Relaxed crystal structures

LaFeTeO6 (P-31c), relaxed in r2SCAN:
{"group": "P-31c", "cell": {"a": 5.215, "c": 10.388}, "sites": [["La", "2b", 0, 0, 0], ["Fe", "2c", "1/3", "2/3", 0.25], ["Te", "2d", "2/3", "1/3", 0.25], ["O", "12i", 0.0139, 0.379, 0.645]]}

BaLa4Cu4FeO13 (P4/m), relaxed in r2SCAN:
{"group": "P4/m", "cell": {"a": 8.595, "c": 3.912}, "sites": [["Ba", "1a", 0, 0, 0], ["La", "4j", 0.212, 0.3745, 0], ["Cu", "4k", 0.0888, 0.6689, 0.5], ["Fe", "1d", 0.5, 0.5, 0.5], ["O", "1c", 0.5, 0.5, 0], ["O", "4j", 0.0884, 0.6576, 0], ["O", "4k", 0.106, 0.2341, 0.5], ["O", "4k", 0.2782, 0.558, 0.5]]}

LaMnSbO6 (P-31c), relaxed in r2SCAN:
{"group": "P-31c", "cell": {"a": 5.126, "c": 10.441}, "sites": [["La", "2b", 0, 0, 0], ["Mn", "2c", "1/3", "2/3", 0.25], ["Sb", "2d", "2/3", "1/3", 0.25], ["O", "12i", 0.9883, 0.3682, 0.6464]]}
